Relaxed surfaces of Ag3Au2 (I4/mmm)

Miller indices refer to the conventional cell with roughly a = 2.9 Å, c = 20.5 Å. A slab's termination, or an adsorbate's site, needn't be the most stable one. Unless it was free, the lattice is the bulk crystal's, which may come from another functional.

A (105) slab (18 Ag and 12 Au atoms), relaxed in r2SCAN+rVV10:
30
Lattice="2.8756 0 0 -1.4378 12.5495 0 0 0 26.1967" pbc="T T F"
Ag 1.438 0.974 7.204
Au 0 3.5 7.218
Ag 1.438 5.987 7.172
Au 0 8.496 7.224
Ag 1.438 10.989 7.171
Ag 0 11.842 9.527
Au 0 1.803 9.579
Ag 1.438 4.326 9.57
Au 0 6.819 9.58
Ag 1.438 9.347 9.571
Au 0 0.149 11.91
Ag 1.438 2.67 11.923
Au 0 5.177 11.936
Ag 1.438 7.696 11.928
Ag 0 10.192 11.898
Ag 1.438 1.014 14.273
Au 0 3.535 14.287
Ag 1.438 6.041 14.298
Ag 0 8.537 14.269
Au 1.438 11.057 14.261
Au 0 1.881 16.618
Ag 0 6.886 16.625
Au 1.438 9.414 16.617
Ag 0 11.907 16.626
Ag 1.438 4.391 16.67
Au 0 0.184 18.979
Ag 1.438 2.71 18.993
Ag 0 5.244 19.025
Au 1.438 7.737 18.972
Ag 0 10.246 19.025

A (103) slab (18 Ag and 12 Au atoms), relaxed in r2SCAN+rVV10 with the first 14 atoms held:
30
Lattice="2.8756 0 0 -1.4378 11.154 0 0 0 29.7844" pbc="T T F"
Ag 1.438 2.902 11.439
Ag 0 0.468 11.977
Au 0 9.16 12.504
Ag 1.438 6.706 13.034
Au 0 4.252 13.564
Ag 1.438 1.79 14.091
Ag 1.438 10.51 14.629
Au 0 8.048 15.156
Ag 1.438 5.594 15.686
Au 0 3.14 16.216
Ag 1.438 0.678 16.742
Ag 1.438 9.398 17.281
Au 0 6.936 17.808
Ag 1.438 4.482 18.337
Au 1.438 0.141 7.322
Ag 1.438 8.879 7.701
Au 0 6.503 8.255
Ag 1.438 4.081 8.77
Ag 0 1.659 9.25
Au 0 10.281 9.911
Ag 1.438 7.82 10.382
Au 0 5.36 10.934
Au 0 2.036 18.847
Ag 0 10.715 19.38
Ag 1.438 8.257 19.899
Au 0 5.717 20.529
Ag 1.438 3.316 21.047
Au 0 0.889 21.506
Ag 0 9.651 22.05
Ag 1.438 7.221 22.448

A (107) slab (18 Ag and 12 Au atoms), relaxed in r2SCAN+rVV10 with the first 12 atoms held:
30
Lattice="2.8756 0 0 -1.4378 14.3911 0 0 0 26.3149" pbc="T T F"
Ag 0 13.767 10.893
Au 0 1.859 11.311
Ag 1.438 4.336 11.723
Au 0 6.812 12.135
Ag 1.438 9.295 12.552
Ag 0 11.756 12.949
Au 1.438 14.239 13.366
Ag 1.438 2.325 13.778
Au 0 4.801 14.19
Ag 1.438 7.284 14.607
Ag 0 9.745 15.004
Au 1.438 12.228 15.422
Au 0 6.007 7.341
Ag 1.438 8.443 7.593
Au 0 10.872 8.042
Ag 1.438 13.308 8.41
Ag 1.438 1.367 8.826
Au 0 3.818 9.183
Ag 1.438 6.319 9.712
Au 0 8.815 10.102
Ag 1.438 11.306 10.508
Ag 1.438 0.293 15.834
Au 0 2.783 16.217
Ag 1.438 5.293 16.636
Ag 0 7.756 17.165
Au 1.438 10.192 17.479
Ag 0 12.627 17.934
Au 0 0.662 18.298
Ag 1.438 3.096 18.692
Ag 0 5.53 19.013

A (001) slab (6 Ag and 4 Au atoms), relaxed in r2SCAN+rVV10 with the first 4 atoms held:
10
Lattice="2.8756 0 0 0 2.8756 0 0 0 32.9063" pbc="T T F"
Ag 1.438 1.438 13.383
Ag 0 0 15.42
Au 1.438 1.438 17.486
Ag 0 0 19.545
Au 0 0 7.215
Ag 1.438 1.438 9.243
Au 0 0 11.31
Au 1.438 1.438 21.611
Ag 0 0 23.687
Ag 1.438 1.438 25.697
